Relaxed structures: C2/c BiVO4(010) on I4/mmm BaO2(001)

1 cell of BiVO4(010) on 2 of BaO2(001), with [101] along [110]; the film is strained by +4.9% and +4.7% in the plane and −3.8% along its normal. The learned potential PET-MAD placed the film on the substrate, for up to three pairs of terminations. DFT then relaxed up to 6 Å on each side of the interface, with the rest of the substrate held and the rest of the film rigid, and the same atoms of each slab alone.

The interface (12 Ba, 8 Bi, 56 O and 8 V atoms), relaxed in r2SCAN+rVV10:
84
Lattice="3.7904 3.7904 0 -3.7904 3.7904 0 0 0 56" pbc="T T F"
O -0.004 3.781 7.181
O -0.004 7.572 7.181
Ba -1.901 5.672 7.94
Ba 1.89 5.672 7.94
O -0.006 3.783 8.675
O -0.006 7.573 8.675
O 1.892 1.897 10.578
O 1.892 5.687 10.578
Ba -0.003 3.784 11.32
Ba -0.003 7.574 11.32
O -1.895 1.895 12.057
O 1.895 1.895 12.057
O 0 0 13.973
O 0 3.79 13.973
Ba -1.895 1.895 14.718
Ba 1.895 1.895 14.718
O 0 0 15.463
O 0 3.79 15.463
O -1.895 1.895 17.38
O 1.895 1.895 17.38
Ba 0 0 18.125
Ba 0 3.79 18.125
O -1.895 1.895 18.87
O 1.895 1.895 18.87
O 0 0 20.786
O 0 3.79 20.786
Ba -1.898 1.908 21.54
Ba -1.892 5.675 21.541
O 0.027 3.784 22.266
O 3.764 3.799 22.266
O -1.922 2.004 24.237
O -1.866 5.589 24.244
Ba 0.056 3.781 24.938
Ba 3.739 3.811 24.935
O -1.918 1.985 25.724
O -1.874 5.607 25.732
O 3.188 4.029 27.62
O 0.472 3.56 27.668
Bi -1.813 3.76 28.585
V 1.875 3.768 28.568
O 1.576 5.345 29.43
O -1.532 5.96 29.382
O -0.4 3.398 30.283
O -3.376 4.144 30.285
V 0.003 1.861 31.144
Bi 0.012 5.683 31.122
O -1.337 1.455 32.094
O 1.345 2.289 32.075
O -3.264 3.329 33.102
O -0.501 4.223 33.105
V -1.885 3.772 34.017
Bi 1.9 3.781 34.037
O -1.443 2.316 34.907
O -2.335 5.221 34.911
O 0.454 4.223 35.846
O -0.438 7.125 35.852
Bi 0.012 1.871 36.72
V 0.006 5.671 36.743
O -1.378 5.221 37.655
O 1.387 6.116 37.653
O 0.526 3.329 38.663
O 3.289 4.223 38.665
Bi -1.891 3.781 39.597
V 1.905 3.772 39.578
O 1.456 5.221 40.471
O -1.443 6.106 40.467
O -0.438 3.335 41.413
O -3.337 4.223 41.406
V 0.006 1.881 42.303
Bi 0.012 5.661 42.281
O -1.378 1.431 43.215
O 1.387 2.326 43.214
O -0.556 4.194 44.248
O -3.22 3.357 44.252
V -1.886 3.775 45.189
Bi 1.912 3.779 45.236
O 1.503 1.513 46.055
O -1.477 2.25 46.056
O 3.438 3.488 46.933
O 0.38 4.069 46.934
Bi 0.02 1.882 47.704
V 0.01 5.673 47.795
O -1.314 5.4 48.727
O 1.324 5.949 48.736

The strained slab of C2/c BiVO4(010) alone (8 Bi, 32 O and 8 V atoms), relaxed in r2SCAN+rVV10:
48
Lattice="3.7904 3.7904 0 -3.7904 3.7904 0 0 0 34.56" pbc="T T F"
O 0.81 3.458 6.647
O 3.429 4.043 6.883
V 1.966 3.79 7.71
Bi -2.072 3.826 7.788
O 1.466 5.392 8.504
O 2.222 2.225 8.617
O -0.392 3.385 9.471
O -3.363 4.148 9.501
Bi 0.006 5.636 10.292
V 0.017 1.913 10.351
O -1.345 1.473 11.249
O 1.348 2.312 11.305
O -3.266 3.33 12.296
O -0.503 4.224 12.298
V -1.887 3.773 13.211
Bi 1.898 3.782 13.23
O -1.445 2.317 14.1
O -2.337 5.222 14.104
O 0.452 4.224 15.039
O -0.44 7.127 15.046
Bi 0.01 1.872 15.914
V 0.004 5.672 15.936
O -1.38 5.222 16.849
O 1.385 6.117 16.847
O 0.524 3.33 17.856
O 3.287 4.224 17.858
Bi -1.893 3.782 18.791
V 1.903 3.773 18.771
O 1.454 5.222 19.665
O -1.445 6.107 19.661
O -0.44 3.336 20.606
O -3.339 4.224 20.599
V 0.004 1.882 21.497
Bi 0.01 5.662 21.474
O -1.38 1.432 22.409
O 1.385 2.327 22.407
O -3.222 3.358 23.446
O -0.558 4.195 23.442
V -1.888 3.776 24.382
Bi 1.91 3.78 24.43
O 1.501 1.514 25.249
O -1.479 2.251 25.249
O 3.436 3.489 26.127
O 0.378 4.07 26.128
Bi 0.018 1.884 26.897
V 0.008 5.674 26.988
O -1.316 5.401 27.92
O 1.322 5.95 27.93

The interface (12 Ba, 8 Bi, 56 O and 8 V atoms), relaxed in r2SCAN+rVV10:
84
Lattice="3.7904 3.7904 0 -3.7904 3.7904 0 0 0 56" pbc="T T F"
O -0.004 3.781 7.102
O -0.004 7.572 7.102
Ba -1.901 5.672 7.86
Ba 1.89 5.672 7.86
O -0.006 3.783 8.596
O -0.006 7.573 8.596
O 1.892 1.897 10.499
O 1.892 5.687 10.499
Ba -0.003 3.784 11.24
Ba -0.003 7.574 11.24
O -1.895 1.895 11.977
O 1.895 1.895 11.977
O 0 0 13.894
O 0 3.79 13.894
Ba -1.895 1.895 14.639
Ba 1.895 1.895 14.639
O 0 0 15.384
O 0 3.79 15.384
O -1.895 1.895 17.3
O 1.895 1.895 17.3
Ba 0 0 18.045
Ba 0 3.79 18.045
O -1.895 1.895 18.79
O 1.895 1.895 18.79
O 0 0 20.707
O 0 3.79 20.707
Ba -1.883 5.69 21.461
Ba 1.883 5.684 21.46
O 0.007 0.029 22.187
O -0.007 3.765 22.187
O -1.792 5.723 24.159
O 1.786 5.669 24.167
Ba 0.014 0.068 24.857
Ba -0.015 3.748 24.856
O -1.804 5.714 25.647
O 1.81 5.669 25.655
O -0.172 3.141 27.515
O 0.295 0.409 27.604
V 0.134 1.871 28.487
Bi 0.149 5.872 28.481
O 1.738 2.293 29.255
O -1.397 1.614 29.387
O -3.25 3.403 30.224
O -0.289 4.203 30.244
V -1.741 3.793 31.107
Bi 2.003 3.822 31.102
O -2.178 5.179 32.016
O -1.356 2.414 32.056
O 0.568 4.251 32.989
O -0.323 7.154 32.996
Bi 0.127 1.899 33.864
V 0.12 5.7 33.886
O -2.29 2.354 34.797
O -1.264 5.249 34.798
O -0.387 0.461 35.808
O 0.64 3.357 35.806
Bi -1.777 3.809 36.741
V 2.019 3.801 36.721
O 1.57 5.249 37.615
O -1.329 6.135 37.611
O -3.222 4.251 38.549
O -0.323 3.364 38.556
V 0.12 1.909 39.447
Bi 0.127 5.69 39.424
O -1.264 1.459 40.359
O 1.501 2.354 40.357
O -3.15 3.357 41.367
O -0.387 4.252 41.369
V -1.771 3.801 42.281
Bi 2.014 3.809 42.301
O -1.329 2.344 43.171
O -2.221 5.249 43.175
O 0.548 4.293 44.109
O -0.272 7.067 44.164
Bi 0.113 1.922 45.089
V 0.161 5.676 45.053
O -2.208 2.29 45.942
O -1.375 5.285 45.915
O 0.502 3.513 46.809
O -0.151 0.466 46.956
V 2.041 3.754 47.73
Bi -1.718 4.024 47.658
O -1.507 6.057 48.552
O 1.705 4.889 48.815

The strained slab of C2/c BiVO4(010) alone (8 Bi, 32 O and 8 V atoms), relaxed in r2SCAN+rVV10:
48
Lattice="3.7904 3.7904 0 -3.7904 3.7904 0 0 0 34.56" pbc="T T F"
O -0.19 3.016 6.561
O -3.4 4.176 6.818
V 0.15 1.875 7.636
Bi 0.181 5.938 7.707
O 1.75 2.378 8.412
O -1.392 1.627 8.557
O -0.309 4.209 9.421
O -3.264 3.397 9.45
V -1.73 3.799 10.31
Bi 2.01 3.836 10.272
O -2.168 5.189 11.201
O -1.337 2.423 11.253
O 0.57 4.264 12.185
O -0.321 7.166 12.192
Bi 0.128 1.911 13.06
V 0.122 5.712 13.082
O -2.288 2.366 13.993
O -1.262 5.262 13.994
O -0.385 0.474 15.004
O 0.642 3.369 15.002
Bi -1.775 3.822 15.937
V 2.021 3.813 15.917
O 1.572 5.261 16.811
O -1.327 6.147 16.807
O -3.22 4.264 17.745
O -0.321 3.376 17.752
V 0.122 1.921 18.643
Bi 0.128 5.702 18.62
O -1.262 1.471 19.555
O 1.503 2.366 19.553
O -3.148 3.369 20.563
O -0.385 4.264 20.565
V -1.769 3.813 21.477
Bi 2.016 3.822 21.497
O -1.327 2.357 22.367
O -2.219 5.261 22.371
O 0.55 4.305 23.305
O -0.27 7.079 23.36
V 0.163 5.688 24.249
Bi 0.114 1.935 24.285
O -2.206 2.302 25.138
O -1.373 5.297 25.111
O 0.504 3.525 26.005
O -0.149 0.478 26.152
V 2.043 3.766 26.926
Bi -1.716 4.036 26.854
O -1.505 6.069 27.748
O 1.707 4.901 28.011
